Relaxed structures from a DFT study of an In dangling bond (backed by two As and two O) near the interface of Al2O3 on In-terminated InAs(001)

They can include metastable forms and reference structures, such as a clean host or a free molecule. Learned potentials proposed many of the starting structures, and made any amorphous part.

A reaction's end (Al62As40HIn48O104, net moment 1 μB), relaxed in r2SCAN:
255
Lattice="12.2171 0 0 0 12.2171 0 -0.1269 -0.2775 28.9809" pbc="T T T"
In 3.288 5.426 0.003
In 2.683 0.173 0.314
In 6.285 8.762 0.524
In 11.932 9.003 0.503
In 6.155 2.994 0.628
In 8.922 6.129 0.563
In 9.244 11.807 0.638
As 1.368 4.199 1.438
As 4.412 7.32 1.629
As 1.43 10.58 1.769
As 10.716 1.335 1.898
As 4.379 1.495 1.857
As 7.385 10.613 1.989
As 7.525 4.589 2.135
As 10.597 7.415 2.087
In 0.038 5.794 3.248
In 2.961 8.962 3.2
In 2.823 3.009 3.333
In 9.13 2.921 3.369
In 9.012 9.038 3.427
In -0.005 12.058 3.449
In 5.855 12.154 3.442
In 5.863 6.055 3.487
As 1.452 7.45 4.791
As 1.439 1.431 4.95
As 7.513 1.421 4.865
As 10.665 4.42 4.892
As 4.359 4.462 4.935
As 4.392 10.497 4.865
As 10.58 10.566 4.911
As 7.456 7.555 4.959
In 5.965 2.934 6.397
In 9.048 5.964 6.351
In 12.099 8.956 6.355
In 2.933 12.062 6.427
In 9.018 12.093 6.414
In 12.091 2.901 6.484
In 2.897 6.019 6.473
In 5.947 9.075 6.478
As 4.46 1.39 7.941
As 7.498 4.472 7.908
As 10.539 7.481 7.922
As 1.369 10.529 7.906
As 10.517 1.399 7.974
As 1.366 4.478 7.987
As 4.445 7.522 8.004
As 7.483 10.606 7.981
In 2.92 2.935 9.448
In 8.997 9.012 9.447
In 12.055 12.05 9.437
In 5.971 -0.085 9.531
In 8.989 2.958 9.474
In 12.001 5.949 9.508
In 5.981 5.959 9.495
In 2.913 9.081 9.484
As 1.343 1.416 10.942
As 1.352 7.519 10.941
As 4.448 4.412 11.022
As 7.494 7.493 11.032
As 10.52 10.547 10.973
As 4.423 10.609 11.041
As 7.463 1.497 11.061
As 10.478 4.433 11.092
In 2.86 5.976 12.432
In 9.015 -0.093 12.463
In 2.882 -0.02 12.503
In 12.007 2.829 12.545
In 5.894 8.972 12.529
In 12.069 9.025 12.476
In 8.967 5.982 12.641
In 5.937 2.962 12.684
As 7.396 10.652 13.944
As 1.379 4.394 13.977
As 4.262 7.508 14.016
As 1.252 10.73 13.96
As 10.644 7.479 14.072
As 10.556 1.271 14.175
As 4.384 1.371 14.197
As 7.343 4.596 14.275
In 9.295 9.438 15.181
In 8.704 2.651 15.359
In 2.853 9.338 15.407
In 3.131 3.237 15.533
In 0.072 5.944 15.578
In 5.837 11.932 15.713
In 5.634 6.062 15.806
In 11.966 11.897 15.824
O 7.186 1.354 16.037
O 4.672 10.094 16.156
O 11.086 10.003 16.269
O 6.773 7.877 16.49
O 3.998 4.84 16.57
O 11.011 5.215 16.92
O 1.598 6.711 16.932
Al 5.315 8.742 17.093
O 8.433 9.943 17.233
O 1.296 0.021 17.252
O 4.36 7.298 17.331
O 2.382 2.567 17.378
O 9.031 2.686 17.405
O 9.68 7.798 17.475
O 1.865 9.547 17.476
Al 3.163 6.013 17.677
Al 7.962 8.279 17.7
Al 7.258 1.344 17.794
O 11.513 1.613 17.761
O 8.168 5.331 17.83
Al 9.776 6.02 17.754
Al 10.773 9.228 17.812
O 6.031 0.058 17.948
Al 0.991 1.601 18.001
Al 1.365 8.008 18.102
Al 1.926 11.071 18.397
O 8.678 0.506 18.494
O 5.833 9.579 18.538
Al 8.269 3.77 18.553
Al 8.75 11.015 18.573
Al 10.036 1.761 18.699
O 6.778 2.792 18.735
O 12 8.395 18.833
O 10.497 10.675 18.815
O 3.485 11.395 18.947
Al 2.97 3.093 18.975
O 2.637 4.823 19.018
Al 5.157 11.166 18.966
O 2.499 7.331 19.257
O 7.525 7.698 19.291
O 5.518 5.118 19.449
O 10.053 5.99 19.495
O 1.643 2.082 19.658
O 9.279 3.077 19.855
Al 6.375 6.495 19.92
O 8.097 10.17 19.925
O 0.837 11.51 19.877
Al 5.83 3.53 20.042
O 4.285 2.601 20.063
Al 6.59 9.149 20.217
Al 11.252 11.519 20.172
O 10.663 0.945 20.305
O 0.27 6.154 20.305
O 5.297 7.831 20.398
O 11.617 3.382 20.452
Al 11.154 5.019 20.469
Al 1.968 5.656 20.467
Al 11.645 7.784 20.515
Al 3.584 7.902 20.52
O 5.587 10.736 20.74
Al 9.116 6.591 20.918
O 9.912 8.155 20.975
Al 0.882 2.8 21.093
O 7.495 6.066 21.243
O 2.998 9.412 21.198
Al 1.579 -0.052 21.417
Al 10.14 2.396 21.368
Al 8.968 9.727 21.435
O 3.116 6.519 21.501
O 10.634 10.543 21.521
O 3.337 0.069 21.601
O 5.975 1.067 21.633
Al 4.274 1.617 21.616
O 6.732 3.571 21.565
O 1.753 4.231 21.634
O 10.173 5.471 21.86
O 0.32 8.292 21.881
O 7.391 8.802 21.934
Al 4.112 10.63 21.908
O 0.868 1.39 22.138
Al 6.632 11.733 22.247
O 8.81 1.672 22.339
O 8.308 11.168 22.32
Al 1.666 9.33 22.449
O 0.866 10.938 22.449
Al 7.112 2.166 22.598
Al 7.101 5.12 22.707
O 3.862 2.676 22.896
O 11.039 2.98 22.921
O 5.297 5.148 22.985
Al 4.058 6.406 22.967
Al 11.449 10.768 23.096
O 4.848 7.917 23.182
O 5.388 10.924 23.155
Al 9.011 0.191 23.445
Al 1.558 4.612 23.419
O 0.17 5.628 23.435
Al 6.562 8.143 23.373
O 10.878 0.216 23.509
O 8.482 4.317 23.506
Al 10.498 4.943 23.588
O 3.038 10.396 23.562
Al 12.107 1.699 23.673
O 7.188 0.566 23.776
Al 0.037 7.444 23.808
O 1.784 8.242 23.788
Al 4.805 3.7 23.902
O 7.256 6.6 23.93
O 2.909 5.607 24.083
O 11.499 9.361 24.149
O 6.366 2.828 24.165
O 1.121 3.153 24.301
O 10.476 6.722 24.274
Al 4.276 11.318 24.423
O 8.95 11.313 24.937
O 4.495 0.693 25.032
O 6.592 9.049 24.961
Al 2.635 9.196 25.032
Al 8.363 3.616 25.117
O 0.631 0.919 25.251
Al 6.513 1.264 25.323
O 10.099 4.134 25.325
O 4.502 4.409 25.539
Al 7.5 10.448 25.52
Al 7.26 6.362 25.714
O 0.412 7.561 25.67
Al 3.607 6.001 25.771
O 3.497 7.82 25.782
O 4.231 10.169 25.753
O 8.2 1.997 25.887
Al 1.346 2.469 25.907
Al 11.973 9.269 25.888
Al 10.393 6.875 26.006
O 1.427 10.18 25.967
O 7.253 4.601 26.146
Al 5.154 8.451 26.099
O 6.459 11.717 26.196
O 5.633 6.752 26.298
O 11.381 10.912 26.416
Al 0.672 11.786 26.415
O 8.674 7.084 26.457
Al 4.122 1.348 26.635
Al 9.699 11.163 26.556
O 5.674 2.185 26.715
O 2.781 2.327 26.793
Al 5.675 3.967 26.761
Al 10.934 4.04 26.862
O 10.681 8.422 26.875
O 8.413 9.962 26.93
O 0.22 3.156 27.039
O 2.38 5.682 27.046
O 11.429 5.729 27.01
Al 0.809 6.607 27.118
Al 5.137 10.943 27.107
Al 8.738 1.792 27.608
O 4.072 -0.071 27.749
O 9.494 0.205 27.708
Al 9.075 8.557 27.748
O 5.532 9.335 27.671
O 10.084 2.894 27.914
O 0.945 0.35 27.997
H 9.177 5.061 28.082
O 5.039 4.25 28.381
O 0.945 7.586 28.511
O 7.558 1.635 28.847
In 11.961 2.059 28.828
O 7.968 7.712 28.893
O 10.001 9.711 28.954
